Relaxed structures: amorphous Nb57Zr31Ta12 oxide

A learned potential made each cell by melting and quenching, and DFT then relaxed it at 0 K.

A cell of the glass, with its volume free (Nb17O68Ta3Zr9), relaxed in r2SCAN+rVV10:
97
Lattice="10.9888 0 0 0 10.9888 0 0 0 10.9888" pbc="T T T"
Nb 0.282 8.271 0.044
O 5.921 5.226 0.188
O 1.624 9.466 0.233
O 8.586 3.657 0.35
O 4.22 7.372 0.459
O 4.398 3.215 0.876
Nb 7.776 5.281 1.024
O 7.295 7.481 1.009
Zr 3.518 9.822 1.143
O 1.09 6.792 1.209
Nb 0.576 4.941 1.421
Zr 8.027 1.89 1.451
O 2.086 3.914 1.633
O 3.415 0.745 1.691
O 9.439 5.976 1.696
O 5.454 9.51 1.91
O 10.445 8.586 1.991
Zr 5.405 7.401 2.119
Nb 3.311 2.499 2.298
O 7.065 3.643 2.281
O 6.507 0.918 2.398
O 9.709 1.117 2.376
O 3.251 8.34 2.569
O 8.361 9.538 2.742
O 1.063 10.19 2.814
O 7.077 5.974 2.851
Ta 10.203 10.398 2.947
O 10.743 4.153 3.017
Zr 8.709 7.474 3.024
Zr 1.325 8.056 3.091
O 4.647 5.834 3.315
Nb 6.562 10.387 3.414
O 1.922 2.121 3.583
O 4.643 2.98 3.55
Nb 5.981 4.375 3.719
O 10.643 6.897 3.834
O 6.532 8.232 3.793
O 1.972 5.994 3.88
O 7.969 0.384 4.509
Nb 0.207 5.078 4.562
O 10.246 9.776 4.756
O 5.259 10.233 4.765
O 1.772 8.563 4.996
O 7.069 4.088 5.139
Nb 3.465 6.08 5.128
O 8.423 7.336 5.094
O 2.422 0.211 5.311
O 4.331 7.709 5.277
Ta 1.41 1.832 5.399
O 1.283 3.807 5.423
O 10.605 1.302 5.63
O 4.714 4.839 5.632
O 9.722 4.994 5.61
Nb 6.458 8.212 5.756
Zr 3.419 9.615 5.968
Nb 8.974 0.15 6.085
O 7.64 9.502 6.203
Nb 0.321 8.904 6.388
O 6.707 6.507 6.632
O 5.237 2.596 6.705
O 2.382 5.989 6.684
Nb 8.875 6.427 6.724
O 10.812 7.129 6.715
O 2.349 2.135 7.067
Zr 6.325 4.351 7.132
O 5.225 8.921 7.121
O 8.025 1.016 7.339
O 10.067 10.014 7.265
O 1.786 9.281 7.351
O 3.846 10.819 7.634
O 8.312 4.837 7.672
Nb 4.057 1.749 7.772
O 8.694 7.551 8.184
O 0.137 4.875 8.333
Nb 1.606 6 8.47
O 3.293 7.518 8.618
O 5.744 0.817 8.699
O 5.184 5.085 8.726
Nb 5.377 9.901 8.804
O 6.82 3.178 8.853
O 9.251 2.305 9.069
Nb 7.664 1.245 9.35
O 7.26 10.034 9.316
O 3.929 2.73 9.352
Zr 9.426 4.211 9.381
O 5.913 7.866 9.395
O 0.647 7.326 9.463
Ta 4.421 6.628 9.703
O 2.736 5.328 9.753
Zr 7.909 8.031 9.976
O 8.402 5.93 10.221
Nb 5.403 3.516 10.304
O 4.29 9.949 10.277
O 9.634 8.939 10.536
O 10.974 4.371 10.845
O 8.508 0.668 10.922
O 6.494 2.034 10.894

A cell of the glass, with its volume free (Nb16O68Ta4Zr9), relaxed in r2SCAN+rVV10:
97
Lattice="11.319 0 0 0 11.319 0 0 0 11.319" pbc="T T T"
O 7.375 7.851 0.1
O 4.139 5.902 0.349
O 2.36 10.956 0.272
Nb 2.357 6.42 0.496
Nb 8.838 6.578 0.707
O 0.267 6.452 0.807
Zr 5.532 7.1 0.991
Zr 9.635 9.619 0.951
O 0.345 1.117 1.054
O 7.11 5.834 1.409
Nb 1.55 2.926 1.456
Nb 9.67 1.758 1.615
O 11.05 3.506 1.797
O 2.546 4.465 1.825
O 0.293 9.542 1.765
O 5.06 8.805 1.938
O 7.885 2.398 2.046
O 4.963 2.988 2.031
O 9.486 0.025 2.057
O 9.62 7.781 2.064
O 2.264 7.22 2.186
Nb 1.493 11.02 2.242
O 9.19 5.258 2.275
O 7.739 9.519 2.327
O 2.378 1.605 2.409
O 5.713 0.305 2.698
Zr 0.312 7.444 2.706
O 5.207 6.189 3.025
Nb 6.123 9.825 3.035
Ta 6.316 2.071 3.051
O 2.838 10.063 3.15
Zr 4.214 4.316 3.29
Nb 7.483 5.481 3.37
O 10.188 2.213 3.647
O 6.466 4.032 3.684
Nb 10.325 4.214 3.668
O 0.163 5.662 3.668
O 0.582 0.143 3.785
O 0.779 8.588 4.279
O 2.573 3.821 4.434
O 4.791 2.501 4.525
O 8.788 4.668 4.604
O 7.16 6.837 4.618
O 3.555 7.631 4.645
O 7.317 1.622 4.652
Nb 2.475 9.087 4.82
O 5.767 9.164 4.762
Nb 5.283 6.89 5.176
Zr 11.227 1.319 5.303
O 11.188 3.582 5.419
O 4.84 5.105 5.457
O 1.883 5.907 5.801
O 3.445 10.381 5.869
Ta 1.646 4.006 6.025
O 10.08 8.681 6.169
O 9.52 1.151 6.281
O 1.605 1.939 6.265
Nb 4.78 2.922 6.35
Ta 7.677 1.322 6.519
O 0.62 10.932 6.546
O 6.772 11.052 6.471
O 1.7 8.55 6.721
O 5.365 7.681 6.821
O 6.561 2.907 6.906
Zr 5.333 9.727 6.886
O 4.297 1.301 6.99
O 3.233 3.733 7.266
Zr 2.469 0.236 7.431
Nb 11.096 9.326 7.373
Ta 1.735 6.737 7.496
O 1.074 4.788 7.936
O 3.942 10.179 8.346
O 3.236 6.688 8.38
O 9.811 10.25 8.433
O 8.007 1.149 8.514
O 0.148 7.523 8.487
O 6.615 9.414 8.543
O 2.276 1.65 8.912
O 1.6 10.524 9.149
O 10.94 1.356 9.216
Nb 2.416 3.654 9.251
Nb 9.296 0.384 9.593
O 4 3.888 9.802
Zr 11.075 6.376 10.152
Nb 6.526 9.494 10.332
Zr 3.4 9.695 10.276
Nb 0.953 0.62 10.38
O 1.531 5.195 10.401
O 4.985 8.258 10.604
O 9.416 5.4 10.681
O 5.223 10.729 10.702
O 2.294 7.987 10.808
O 8.224 10.43 10.825
O 10.802 10.714 10.827
O 1.651 2.611 10.92
O 9.89 7.91 10.877
O 9.234 1.688 11.141

A cell of the glass, with its volume free (Nb17O68Ta3Zr9), relaxed in r2SCAN+rVV10:
97
Lattice="10.8391 0 0 0 10.8391 0 0 0 10.8391" pbc="T T T"
O 4.131 6.325 0.083
Nb 0.675 3.761 0.256
O 7.492 0.49 0.371
O 5.562 4.257 0.438
Zr 0.162 7.37 0.359
O 0.117 1.938 0.547
Ta 4.743 7.983 0.469
Nb 0.629 0.097 0.694
O 9.017 7.822 0.71
O 5.064 0.162 0.914
O 6.578 7.782 1.053
Nb 3.832 4.575 1.174
O 1.69 6.43 1.33
O 7.874 2.893 1.486
O 10.35 4.518 1.521
O 7.887 5.345 1.564
O 9.774 10.671 1.634
O 2.153 0.547 1.696
Nb 8.337 1.044 1.928
O 4.219 2.762 1.943
O 1.864 4 1.947
O 0.844 9.116 1.923
Nb 3.929 0.982 2.114
O 4.156 8.221 2.289
Zr 8.023 7.208 2.479
O 4.224 5.492 2.678
O 10.364 6.911 2.676
Nb 0.985 5.645 2.916
Zr 8.86 4.117 3.006
O 9.63 2.147 3.132
O 7.4 0.274 3.315
Nb 10.65 9.329 3.473
O 8.72 8.861 3.681
O 4.317 0.465 3.829
Nb 4.199 7.146 3.84
O 6.194 7.257 3.843
O 0.124 0.246 3.988
O 0.019 4.169 4.046
O 2.221 6.414 4.008
O 8.342 5.843 4.071
O 7.431 3.241 4.249
O 2.207 2.11 4.289
Nb 0.395 2.213 4.405
O 0.75 8.561 4.812
O 3.658 8.508 4.966
Nb 7.764 10.299 5.135
O 4.357 5.828 5.404
Nb 3.658 1.058 5.607
Zr 7.251 6.719 5.584
O 4.922 2.545 5.802
O 7.229 1.025 5.9
Ta 6.758 3.011 5.913
O 6.666 8.972 5.865
O 2.017 10.783 5.963
O 9.32 10.01 6.089
O 0.052 2.171 6.222
O 6.547 4.921 6.221
Zr 2.143 8.72 6.294
O 4.717 10.664 6.345
O 8.992 7.301 6.372
O 0.758 7.267 7.013
Nb 4.637 5.836 7.198
O 2.755 1.93 7.255
O 8.149 3.08 7.271
O 6.142 7.063 7.424
O 3.724 7.546 7.416
O 10.416 4.745 7.504
Nb 9.681 8.54 7.54
Zr 5.331 9.068 7.626
Zr 0.99 0.871 7.68
O 2.543 5.163 7.791
O 0.609 9.608 7.784
O 3.206 9.736 8.048
O 4.84 4.246 8.215
Nb 0.859 5.867 8.238
Nb 9.712 3.05 8.28
O 9.968 1.2 8.424
O 8.065 9.026 8.382
O 5.946 10.811 8.641
Zr 3.185 3.227 8.736
O 0.951 3.011 8.965
O 9.823 7.386 9.098
O 1.626 7.452 9.508
Nb 2.082 9.283 9.451
O 5.686 8.409 9.623
O 1.571 0.39 9.744
O 6.854 2.624 9.737
O 7.441 5.756 9.741
O 4.21 1.898 9.864
Zr 7.743 7.697 9.95
O 9.246 3.628 9.992
Nb 5.891 1.049 10.081
O 0.304 5.455 10.111
O 0.262 9.342 10.442
O 2.592 4.09 10.522
Ta 7.389 4.182 10.808
O 3.306 9.217 10.824

A cell of the glass, with its volume free (Nb16O68Ta4Zr9), relaxed in r2SCAN+rVV10:
97
Lattice="11.2474 0 0 0 11.2474 0 0 0 11.2474" pbc="T T T"
O 6.141 1.122 0.156
O 9.176 4.44 0.343
Nb 8.528 6.209 0.262
O 1.118 10.065 0.281
O 0.579 3.268 0.527
O 8.809 1.948 0.597
Nb 7.798 0.421 0.65
O 9.564 10.604 0.692
O 3.518 2.612 1
Zr 2.228 4.238 1.095
O 5.756 8.793 1.194
O 6.903 6.022 1.373
Nb 4.56 7.126 1.38
O 3.515 0.115 1.515
O 3.073 8.184 1.547
O 8.369 8.493 1.592
Zr 2.115 9.916 2.006
O 3.744 5.542 2.156
O 9.409 6.02 2.206
O 7.172 10.928 2.29
O 1.09 5.552 2.364
Nb 3.376 1.656 2.799
Nb 7.021 8.735 2.792
O 0.325 9.657 2.947
O 1.546 0.668 2.976
O 2.586 3.479 3.117
O 5.175 1.478 3.173
O 7.795 3.225 3.164
O 5.425 7.402 3.186
O 10.701 3.572 3.307
Zr 7.446 5.318 3.283
Nb 10.722 5.501 3.399
O 10.031 1.121 3.871
Nb 2.708 5.23 4.034
O 7.815 7.326 4.02
O 3.116 9.982 4.032
O 5.645 9.635 4.14
Nb 0.129 11.126 4.071
Zr 6.499 0.295 4.21
Nb 9.193 2.918 4.32
O 2.931 7.16 4.287
O 8.072 9.779 4.264
O 6.065 4.92 4.575
O 9.066 4.915 4.557
O 10.552 7.072 4.686
O 3.103 1.588 4.755
Ta 4.371 8.289 4.81
O 1.011 5.17 4.932
Nb 9.147 8.398 5.113
O 7.819 1.419 5.286
O 10.441 9.817 5.277
O 3.659 4.811 5.49
Nb 3.088 11.183 5.577
O 5.135 0.403 5.696
O 1.155 11.214 5.749
O 5.234 7.077 5.926
O 9.41 3.048 6.298
O 3.633 9.268 6.343
Ta 5.524 5.149 6.396
Zr 0.519 6.316 6.594
O 5.374 3.162 6.713
O 0.776 8.196 6.927
O 9.063 8.473 6.909
O 7.276 5.103 7.067
Ta 8.488 1.534 7.162
O 10.08 5.743 7.349
O 9.823 0.322 7.404
Zr 10.877 9.746 7.384
O 3.473 0.344 7.494
Nb 5.147 1.512 7.479
O 6.82 0.693 7.733
O 1.867 5.637 7.929
O 4.643 5.56 8.134
Nb 8.814 4.628 8.181
O 5.282 8.72 8.443
Zr 3.503 9.588 8.418
O 1.314 10.383 8.478
O 8.2 2.784 8.564
Nb 3.185 6.143 9.136
O 4.672 2 9.184
O 2.687 7.928 9.189
O 10.386 3.914 9.287
O 10.263 9.596 9.399
O 8.221 5.53 9.636
O 10.631 1.236 10.073
Nb 0.742 11.204 10.103
O 4.349 10.363 10.169
O 2.177 1.041 10.274
Zr 5.935 8.858 10.274
O 7.7 7.802 10.455
O 7.55 10.274 10.489
O 2.745 5.175 10.675
O 4.804 7.075 10.749
Zr 4.19 1.05 10.931
Nb 10.232 2.996 10.87
Ta 9.212 9.093 10.897
O 10.04 7.358 11.224

A cell of the glass, with its volume free (Nb17O68Ta3Zr9), relaxed in r2SCAN+rVV10:
97
Lattice="10.9471 0 0 0 10.9471 0 0 0 10.9471" pbc="T T T"
Nb 4.54 4.387 0.071
O 6.747 1.245 0.335
Nb 0.103 0.746 0.587
O 0.227 5.115 0.612
O 1.744 7.11 0.578
O 8.345 8.071 0.626
Zr 10.062 6.734 0.727
Nb 2.466 8.84 0.669
O 4.167 0.504 0.832
O 4.191 6.027 0.855
O 1.218 10.261 1.019
O 6.142 4.342 1.215
Zr 1.534 3.778 1.415
O 4.054 8.505 1.436
O 8.607 2.919 1.492
O 3.758 3.211 1.522
Ta 7.69 1.251 1.942
O 1.797 1.735 2.008
Nb 7.802 4.538 2.008
O 7.941 10.342 2.045
O 10.215 0.877 2.261
O 8.722 6.135 2.332
O 10.309 8.144 2.32
Nb 3.804 1.468 2.411
Nb 8.297 8.533 2.368
Nb 3.309 6.704 2.471
O 5.874 1.369 2.713
O 2.268 5.145 2.81
O 2.055 8.107 2.893
O 0.171 3.526 3.026
O 6.818 7.992 3.364
O 2.959 0.263 3.676
O 4.659 6.497 3.655
Zr 0.764 1.06 3.816
O 7.447 4.083 3.751
O 8.047 1.513 3.943
O 0.144 6.228 3.999
O 4.316 2.477 4.21
Nb 0.132 8.125 4.193
O 9.219 9.307 4.195
O 0.895 9.934 4.297
Nb 0.656 4.49 4.577
O 4.425 8.976 4.633
Nb 6.009 1.579 4.795
O 1.616 2.608 4.869
O 6.706 10.733 4.862
Ta 5.863 7.48 4.989
Nb 2.785 9.542 5.13
Ta 8.62 10.878 5.09
O 10.225 0.933 5.157
O 1.817 7.809 5.296
O 7.156 6.146 5.435
O 10.054 4.263 5.592
Zr 8.038 4.428 5.716
O 2.075 5.153 5.812
O 10.204 7.861 5.941
O 4.864 0.951 6.132
Zr 3.204 2.142 6.108
O 6.829 2.781 6.06
O 4.569 6.623 6.197
O 2.353 0.181 6.283
O 6.48 8.608 6.373
Nb 2.828 6.633 6.795
O 3.089 8.809 7.017
O 8.426 10.706 6.987
O 4.433 3.473 7.127
O 1.948 2.48 7.715
O 7.482 4.341 7.803
O 1.016 6.924 7.78
Nb 10.28 7.764 7.822
O 0.266 9.585 7.807
O 8.938 6.383 7.896
O 9.95 1.983 8.125
Zr 7.018 9.217 8.143
Nb 5.883 3.206 8.188
Zr 2.276 10.287 8.257
O 6.447 1.483 8.547
O 3.173 6.05 8.528
Zr 9.884 10.909 8.584
O 8.929 9.011 8.743
O 3.727 0.506 8.941
Nb 0.544 2.688 8.855
O 0.315 4.511 8.87
O 6.687 7.429 9.03
Nb 7.57 5.839 9.149
O 0.843 0.555 9.378
O 5.828 4.856 9.51
O 5.948 10.038 9.592
Zr 1.456 5.979 9.683
O 10.671 7.274 9.838
O 2.616 8.991 9.775
O 4.776 2.732 9.87
Nb 5.234 0.737 10.063
O 9.531 0.202 10.612
O 2.589 4.39 10.574
O 8.437 5.482 10.744
O 0.463 2.543 10.886

A cell of the glass, with its volume free (Nb16O68Ta4Zr9), relaxed in r2SCAN+rVV10:
97
Lattice="10.8548 0 0 0 10.8548 0 0 0 10.8548" pbc="T T T"
O 9.017 2.341 0.045
O 0.826 3.311 0.246
Zr 10.018 9.863 0.399
O 4.911 8.134 0.501
O 9.685 7.908 0.729
Nb 0.762 7.227 0.764
O 5.333 5.378 0.989
O 2.454 6.464 1.036
O 0.268 0.766 1.129
Zr 4.472 1.162 1.051
O 1.239 9.135 1.055
O 6.487 2.056 1.219
O 8.186 10.532 1.202
Nb 10.285 2.587 1.325
O 10.787 5.597 1.322
O 3.859 3.415 1.511
O 7.029 7.421 1.504
Zr 1.967 4.435 1.571
Zr 8.688 5.995 1.924
O 2.848 0.92 2.244
O 9.093 3.943 2.17
Nb 5.628 8.511 2.363
Ta 1.466 10.573 2.382
O 3.594 8.79 2.487
O 10.221 9.824 2.553
O 5.235 10.63 2.607
O 9.175 1.567 2.774
O 0.856 3.304 2.889
Zr 5.131 4.859 3.032
O 7.17 4.974 3.124
O 3.12 5.379 3.098
O 0.986 7.229 3.056
Nb 8.623 10.569 3.243
O 5.109 7.015 3.329
Nb 2.837 7.311 3.331
O 9.341 6.85 3.531
O 7.11 9.294 3.485
Zr 7.923 3.04 3.72
O 0.674 0.854 3.897
O 7.229 1.042 4.02
O 5.57 3.11 4.023
O 1.718 9.552 4.015
Nb 5.665 10.837 4.535
O 9.769 3.197 4.79
Nb 10.746 6.66 4.789
Nb 0.764 2.583 4.856
O 2.619 2.915 4.885
O 9.494 10.359 4.908
O 4.372 1.087 5.107
O 1.441 5.505 5.062
O 3.04 7.514 5.17
O 4.469 4.984 5.25
O 4.995 9.248 5.331
Ta 0.503 10.236 5.394
Nb 4.353 3.103 5.597
O 0.179 8.195 5.745
O 7.61 3.159 5.949
O 9.717 5.673 5.938
O 0.758 1.075 6.263
O 6.741 0.223 6.36
Ta 2.884 5.821 6.392
O 0.595 3.465 6.665
O 2.101 9.51 6.739
Zr 9.422 3.911 6.823
Nb 3.882 8.814 6.844
O 5.284 2.539 7.126
Nb 7.053 1.773 7.213
O 4.229 7.017 7.224
O 10.467 9.97 7.229
O 3.071 4.088 7.266
O 1.588 6.507 7.524
O 9.146 1.826 7.581
O 8.239 5.156 8.034
O 4.807 9.989 8.007
Zr 0.797 8.358 8.148
O 9.623 7.621 8.211
Nb 10.417 0.566 8.411
Zr 1.455 3.626 8.637
O 10.538 4.532 8.759
O 0.961 1.729 8.888
O 2.964 8.522 8.999
O 6.995 1.768 9.086
Nb 9.392 6.071 9.111
O 6.155 8.073 9.31
O 5.587 5.293 9.413
O 0.394 9.87 9.532
O 9.026 0.107 9.689
O 0.56 6.938 9.791
Ta 4.425 9.392 9.828
O 2.766 4.553 10.049
O 4.567 2.342 10.122
Nb 4.51 4.124 10.484
Nb 6.259 6.743 10.522
O 8.114 5.991 10.602
O 5.899 10.706 10.651
Nb 7.4 1.034 10.798
O 3.431 10.667 10.753
